Relaxed crystal structures

MgNi4P3 (P4/mmm), relaxed in r2SCAN:
{"group": "P4/mmm", "cell": {"a": 3.791, "c": 6.99}, "sites": [["Mg", "1a", 0, 0, 0], ["Ni", "4i", 0, 0.5, 0.3155], ["P", "1b", 0, 0, 0.5], ["P", "2h", 0.5, 0.5, 0.156]]}

SiB4P3 (P-43m), relaxed in r2SCAN:
{"group": "P-43m", "cell": {"a": 4.568}, "sites": [["Si", "1a", 0, 0, 0], ["B", "4e", 0.2545, 0.2545, 0.2545], ["P", "3c", 0, 0.5, 0.5]]}

NiSi4P3 (R3m), relaxed in r2SCAN:
{"group": "R3m", "cell": {"a": 7.492, "c": 8.782}, "sites": [["Ni", "3a", 0, 0, 0], ["Si", "3a", 0, 0, 0.2488], ["Si", "9b", 0.1667, -0.1667, 0.3532], ["P", "9b", -0.1616, 0.1616, -0.052]]}

V4CP3 (P63/mmc), relaxed in r2SCAN:
{"group": "P6_3/mmc", "cell": {"a": 3.1, "c": 23.232}, "sites": [["C", "2a", 0, 0, 0], ["V", "4f", "1/3", "2/3", 0.0453], ["V", "4f", "1/3", "2/3", 0.1822], ["P", "4f", "2/3", "1/3", 0.1165], ["P", "2b", 0, 0, 0.25]]}

V4P3N (P63/mmc), relaxed in r2SCAN:
{"group": "P6_3/mmc", "cell": {"a": 3.097, "c": 23.13}, "sites": [["N", "2a", 0, 0, 0], ["V", "4f", "1/3", "2/3", 0.0436], ["V", "4f", "1/3", "2/3", 0.1819], ["P", "4f", "2/3", "1/3", 0.116], ["P", "2b", 0, 0, 0.25]]}

Ti4CP3 (P63/mmc), relaxed in PBEsol:
{"group": "P6_3/mmc", "cell": {"a": 3.245, "c": 23.919}, "sites": [["C", "2a", 0, 0, 0], ["Ti", "4f", "1/3", "2/3", 0.0471], ["Ti", "4f", "1/3", "2/3", 0.183], ["P", "4f", "2/3", "1/3", 0.1171], ["P", "2b", 0, 0, 0.25]]}

Ti4CP3 (P-3m1), relaxed in r2SCAN:
{"group": "P-3m1", "cell": {"a": 3.337, "c": 11.604}, "sites": [["C", "1a", 0, 0, 0], ["Ti", "2d", "1/3", "2/3", 0.0971], ["Ti", "2d", "1/3", "2/3", 0.3759], ["P", "2d", "2/3", "1/3", 0.2392], ["P", "1b", 0, 0, 0.5]]}

V4BP3 (P63/mmc), relaxed in r2SCAN:
{"group": "P6_3/mmc", "cell": {"a": 3.127, "c": 23.342}, "sites": [["B", "2a", 0, 0, 0], ["V", "4f", "1/3", "2/3", 0.0487], ["V", "4f", "1/3", "2/3", 0.183], ["P", "4f", "2/3", "1/3", 0.1171], ["P", "2b", 0, 0, 0.25]]}

Ti4P3S (P-6m2), relaxed in PBEsol:
{"group": "P-6m2", "cell": {"a": 3.379, "c": 12.189}, "sites": [["S", "1c", "1/3", "2/3", 0], ["Ti", "2g", 0, 0, 0.1263], ["Ti", "2g", 0, 0, 0.3759], ["P", "2i", "2/3", "1/3", 0.2504], ["P", "1d", "1/3", "2/3", 0.5]]}

Ti4P3S (P63/mmc), relaxed in r2SCAN:
{"group": "P6_3/mmc", "cell": {"a": 3.45, "c": 24.065}, "sites": [["P", "2a", 0, 0, 0], ["Ti", "4f", "1/3", "2/3", 0.0576], ["Ti", "4f", "1/3", "2/3", 0.1856], ["P", "4f", "2/3", "1/3", 0.1232], ["S", "2b", 0, 0, 0.25]]}

V4CP3 (P-3m1), relaxed in r2SCAN:
{"group": "P-3m1", "cell": {"a": 3.166, "c": 11.493}, "sites": [["C", "1a", 0, 0, 0], ["V", "2d", "1/3", "2/3", 0.0902], ["V", "2d", "1/3", "2/3", 0.3632], ["P", "2d", "2/3", "1/3", 0.23], ["P", "1b", 0, 0, 0.5]]}

Mo4BP3 (P63/mmc), relaxed in PBEsol:
{"group": "P6_3/mmc", "cell": {"a": 3.24, "c": 23.644}, "sites": [["B", "2a", 0, 0, 0], ["Mo", "4f", "1/3", "2/3", 0.0481], ["Mo", "4f", "1/3", "2/3", 0.1831], ["P", "4f", "2/3", "1/3", 0.1185], ["P", "2d", "2/3", "1/3", 0.25]]}

Ti4SiP3 (P-6m2), relaxed in PBEsol:
{"group": "P-6m2", "cell": {"a": 3.442, "c": 11.905}, "sites": [["Si", "1e", "2/3", "1/3", 0], ["Ti", "2h", "1/3", "2/3", 0.1404], ["P", "2g", 0, 0, 0.2532], ["Ti", "2i", "2/3", "1/3", 0.3699], ["P", "1d", "1/3", "2/3", 0.5]]}

V4P3S (Pmm2), relaxed in r2SCAN:
{"group": "Pmm2", "cell": {"a": 3.297, "b": 6.019, "c": 5.706}, "sites": [["V", "2g", 0, 0.25, 0], ["V", "2h", 0.5, 0.2502, 0.4983], ["P", "1a", 0, 0, 0.6652], ["P", "1b", 0, 0.5, 0.3327], ["P", "1c", 0.5, 0, 0.1661], ["S", "1d", 0.5, 0.5, 0.831]]}

Nb4CP3 (P63/mmc), relaxed in PBEsol:
{"group": "P6_3/mmc", "cell": {"a": 3.273, "c": 24.842}, "sites": [["C", "2a", 0, 0, 0], ["Nb", "4f", "1/3", "2/3", 0.0463], ["Nb", "4f", "1/3", "2/3", 0.1825], ["P", "4f", "2/3", "1/3", 0.1168], ["P", "2b", 0, 0, 0.25]]}

Ti4P3S (P-3m1), relaxed in r2SCAN:
{"group": "P-3m1", "cell": {"a": 3.498, "c": 11.586}, "sites": [["S", "1a", 0, 0, 0], ["Ti", "2d", "1/3", "2/3", 0.1139], ["Ti", "2d", "1/3", "2/3", 0.3831], ["P", "2d", "2/3", "1/3", 0.2489], ["P", "1b", 0, 0, 0.5]]}
